Relaxed structures from a DFT study of the ligand transfer F* + NbCl5 → Cl* + NbFCl4, which hands Cl to a top Si atom (originally bonded to 3 O and 1 F) on α-cristobalite SiO2(101) with 4.9 F per nm²

They can include metastable forms and reference structures, such as a clean host or a free molecule. Learned potentials proposed many of the starting structures, and made any amorphous part.

A slab (Cl5F8H8NbO56Si32), relaxed in r2SCAN+rVV10 with the first 40 atoms held:
110
Lattice="12.8567 0 0 -2.0524 12.6918 0 0 0 25" pbc="T T F"
H 7.08 2.814 6
H 3.353 5.987 6
H -0.375 9.16 6
H 8.755 12.333 6
H 1.73 0.184 6.474
H 10.859 3.357 6.474
H 7.132 6.53 6.474
H 3.405 9.703 6.474
O 5.86 1.102 7.332
O 2.133 4.275 7.332
O 11.262 7.448 7.332
O 7.535 10.621 7.332
Si 6.589 2.542 7.355
Si 2.862 5.715 7.355
Si -0.866 8.888 7.355
Si 8.264 12.061 7.355
Si 2.254 0.295 7.843
O 9.267 0.518 7.774
Si 11.383 3.467 7.843
O 5.539 3.691 7.774
Si 7.656 6.64 7.843
O 1.812 6.864 7.774
Si 3.929 9.813 7.843
O 10.941 10.037 7.774
O 0 2.816 7.898
O 9.129 5.989 7.898
O 5.402 9.162 7.898
O 1.675 12.335 7.898
Si 5.232 0.017 8.345
O 2.383 1.84 8.29
Si 1.505 3.19 8.345
O 11.512 5.013 8.29
Si 10.634 6.363 8.345
O 7.785 8.186 8.29
Si 6.907 9.536 8.345
O 4.058 11.358 8.29
O 7.806 2.577 8.414
O 4.078 5.75 8.414
O 0.351 8.923 8.414
O 9.481 12.096 8.414
Si 9.103 1.718 8.845
Si 5.378 4.892 8.846
Si 1.648 8.064 8.845
Si 10.779 11.237 8.845
O 10.407 2.673 8.866
O 6.681 5.848 8.865
O 2.952 9.019 8.865
O -0.774 12.193 8.865
O 5.267 0.644 9.833
O 1.531 3.817 9.834
O 10.667 6.996 9.832
O 6.934 10.168 9.833
O 8.899 1.12 10.328
O 5.191 4.301 10.334
O 1.439 7.472 10.33
O 10.577 10.644 10.331
Si 4.702 0.376 11.319
O 0.222 2.114 11.318
Si 0.969 3.547 11.322
O 9.36 5.288 11.305
Si 10.106 6.721 11.319
O 5.621 8.466 11.309
Si 6.373 9.897 11.321
O 1.902 11.635 11.319
O 3.659 1.542 11.708
O -0.07 4.709 11.73
O 9.062 7.881 11.726
O 5.336 11.062 11.734
Si 9.507 1.279 11.818
Si 5.787 4.468 11.829
Si 2.047 7.627 11.821
Si -1.677 10.8 11.823
O 10.974 0.611 11.893
O 7.257 3.811 11.93
O 3.515 6.963 11.886
O -0.207 10.139 11.898
O 9.662 2.835 12.217
O 5.918 6.023 12.24
O 2.196 9.182 12.232
O -1.53 12.355 12.236
Si 12.481 0.994 12.309
Si 8.778 4.174 12.312
Si 5.019 7.354 12.307
Si 1.303 10.516 12.31
O 5.909 0.417 12.389
O 2.18 3.582 12.387
O 11.314 6.756 12.388
O 7.584 9.926 12.386
O 8.516 0.522 12.836
Si 3.493 2.738 12.779
O 4.79 3.688 12.824
Si -0.235 5.911 12.797
O 1.063 6.859 12.836
Si 8.893 9.081 12.793
O 10.191 10.031 12.833
Si 5.166 12.265 12.799
F 12.518 1.559 13.775
F 8.881 4.737 13.774
F 5.042 7.947 13.762
F 1.346 11.08 13.776
F 3.304 2.128 14.21
F -0.434 5.318 14.233
F 8.69 8.487 14.228
F 4.962 11.679 14.236
Cl 6.573 2.665 15.51
Cl 3.487 5.24 15.536
Cl 6.653 5.912 15.656
Nb 5.293 4.253 16.538
Cl 3.912 2.6 17.385
Cl 5.86 4.888 18.638

A slab (Cl5F8H8NbO56Si32), relaxed in r2SCAN+rVV10 with the first 40 atoms held:
110
Lattice="12.8567 0 0 -2.0524 12.6918 0 0 0 25" pbc="T T F"
H 7.08 2.814 6
H 3.353 5.987 6
H -0.375 9.16 6
H 8.755 12.333 6
H 1.73 0.184 6.474
H 10.859 3.357 6.474
H 7.132 6.53 6.474
H 3.405 9.703 6.474
O 5.86 1.102 7.332
O 2.133 4.275 7.332
O 11.262 7.448 7.332
O 7.535 10.621 7.332
Si 6.589 2.542 7.355
Si 2.862 5.715 7.355
Si -0.866 8.888 7.355
Si 8.264 12.061 7.355
Si 2.254 0.295 7.843
O 9.267 0.518 7.774
Si 11.383 3.467 7.843
O 5.539 3.691 7.774
Si 7.656 6.64 7.843
O 1.812 6.864 7.774
Si 3.929 9.813 7.843
O 10.941 10.037 7.774
O 0 2.816 7.898
O 9.129 5.989 7.898
O 5.402 9.162 7.898
O 1.675 12.335 7.898
Si 5.232 0.017 8.345
O 2.383 1.84 8.29
Si 1.505 3.19 8.345
O 11.512 5.013 8.29
Si 10.634 6.363 8.345
O 7.785 8.186 8.29
Si 6.907 9.536 8.345
O 4.058 11.358 8.29
O 7.806 2.577 8.414
O 4.078 5.75 8.414
O 0.351 8.923 8.414
O 9.481 12.096 8.414
Si 9.104 1.718 8.846
Si 5.378 4.894 8.84
Si 1.649 8.064 8.847
Si 10.779 11.237 8.846
O 10.408 2.673 8.865
O 6.681 5.848 8.865
O 2.953 9.02 8.865
O -0.774 12.193 8.866
O 5.257 0.646 9.835
O 1.53 3.818 9.834
O 10.668 6.991 9.834
O 6.932 10.158 9.836
O 8.9 1.123 10.33
O 5.183 4.299 10.323
O 1.45 7.47 10.333
O 10.579 10.64 10.33
Si 4.712 0.334 11.321
O 0.232 2.089 11.299
Si 0.969 3.525 11.318
O 9.398 5.266 11.321
Si 10.126 6.708 11.327
O 5.661 8.429 11.328
Si 6.389 9.872 11.329
O 1.937 11.583 11.293
O 9.074 7.856 11.744
O 5.341 11.024 11.748
Si 9.513 1.264 11.821
O 3.636 1.46 11.758
Si 5.807 4.437 11.808
O -0.069 4.676 11.751
Si 2.066 7.604 11.825
Si -1.664 10.785 11.82
O 10.98 0.594 11.882
O 7.279 3.785 11.866
O 3.538 6.949 11.876
O -0.193 10.126 11.881
O 9.67 2.814 12.244
O -1.521 12.339 12.238
Si 12.486 0.976 12.299
Si 8.782 4.153 12.309
O 5.93 5.98 12.258
Si 5.041 7.319 12.319
O 2.202 9.153 12.26
Si 1.316 10.491 12.303
O 5.921 0.385 12.386
O 2.193 3.545 12.373
O 11.344 6.752 12.383
O 7.61 9.919 12.383
O 8.527 0.491 12.831
Si 3.509 2.716 12.755
O 4.827 3.613 12.78
Si -0.22 5.89 12.809
O 1.09 6.819 12.833
Si 8.911 9.067 12.801
O 10.214 10.009 12.833
Si 5.177 12.235 12.805
F 12.524 1.557 13.758
F 8.806 4.719 13.774
F 5.066 7.898 13.778
F 1.351 11.093 13.755
F 3.318 2.151 14.234
F -0.438 5.311 14.246
F 8.701 8.487 14.24
F 4.973 11.656 14.245
Cl 3.338 5.105 15.268
Cl 5.784 3.1 15.885
Cl 1.268 2.936 16.399
Nb 3.559 3.162 16.566
Cl 3.705 0.906 17.007
Cl 3.765 4.037 18.613

A slab (Cl5F8H8NbO56Si32), relaxed in r2SCAN+rVV10 with the first 40 atoms held:
110
Lattice="12.8567 0 0 -2.0524 12.6918 0 0 0 25" pbc="T T F"
H 7.08 2.814 6
H 3.353 5.987 6
H -0.375 9.16 6
H 8.755 12.333 6
H 1.73 0.184 6.474
H 10.859 3.357 6.474
H 7.132 6.53 6.474
H 3.405 9.703 6.474
O 5.86 1.102 7.332
O 2.133 4.275 7.332
O 11.262 7.448 7.332
O 7.535 10.621 7.332
Si 6.589 2.542 7.355
Si 2.862 5.715 7.355
Si -0.866 8.888 7.355
Si 8.264 12.061 7.355
Si 2.254 0.295 7.843
O 9.267 0.518 7.774
Si 11.383 3.467 7.843
O 5.539 3.691 7.774
Si 7.656 6.64 7.843
O 1.812 6.864 7.774
Si 3.929 9.813 7.843
O 10.941 10.037 7.774
O 0 2.816 7.898
O 9.129 5.989 7.898
O 5.402 9.162 7.898
O 1.675 12.335 7.898
Si 5.232 0.017 8.345
O 2.383 1.84 8.29
Si 1.505 3.19 8.345
O 11.512 5.013 8.29
Si 10.634 6.363 8.345
O 7.785 8.186 8.29
Si 6.907 9.536 8.345
O 4.058 11.358 8.29
O 7.806 2.577 8.414
O 4.078 5.75 8.414
O 0.351 8.923 8.414
O 9.481 12.096 8.414
Si 9.103 1.718 8.845
Si 5.378 4.892 8.846
Si 1.649 8.065 8.845
Si 10.779 11.238 8.845
O 10.407 2.673 8.866
O 6.68 5.849 8.865
O 2.953 9.019 8.866
O -0.774 12.193 8.865
O 5.268 0.643 9.833
O 1.532 3.817 9.835
O 10.666 6.996 9.832
O 6.933 10.168 9.833
O 8.897 1.12 10.328
O 5.192 4.299 10.334
O 1.438 7.474 10.33
O 10.576 10.645 10.331
Si 4.698 0.38 11.318
O 0.212 2.117 11.314
Si 0.963 3.548 11.32
O 9.348 5.292 11.299
Si 10.098 6.723 11.317
O 5.607 8.476 11.308
Si 6.366 9.902 11.319
O 1.892 11.643 11.32
O 3.66 1.554 11.698
O -0.074 4.715 11.724
O 9.057 7.886 11.721
O 5.333 11.071 11.728
Si 9.501 1.283 11.819
Si 5.782 4.474 11.831
Si 2.041 7.633 11.822
Si -1.682 10.803 11.825
O 10.967 0.614 11.9
O 7.25 3.815 11.944
O 3.507 6.967 11.894
O -0.213 10.143 11.905
O 9.656 2.84 12.214
O 5.915 6.033 12.229
O 2.19 9.188 12.232
O -1.536 12.359 12.234
Si 12.475 0.998 12.309
Si 8.773 4.179 12.313
Si 5.012 7.36 12.306
Si 1.297 10.522 12.313
O 5.901 0.419 12.392
O 2.169 3.58 12.391
O 11.303 6.753 12.39
O 7.575 9.926 12.388
O 8.508 0.53 12.837
Si 3.488 2.743 12.776
O 4.775 3.706 12.827
Si -0.242 5.912 12.795
O 1.052 6.866 12.834
Si 8.886 9.083 12.792
O 10.182 10.036 12.832
Si 5.161 12.269 12.798
F 12.519 1.567 13.774
F 8.892 4.747 13.772
F 5.043 7.946 13.763
F 1.345 11.088 13.779
F 3.307 2.121 14.204
F -0.437 5.314 14.23
F 8.685 8.486 14.225
F 4.961 11.676 14.234
Cl 6.638 2.569 15.407
Cl 6.602 5.807 15.625
Cl 3.458 5.062 15.691
Nb 5.345 4.083 16.537
Cl 4.064 2.348 17.376
Cl 5.996 4.671 18.622
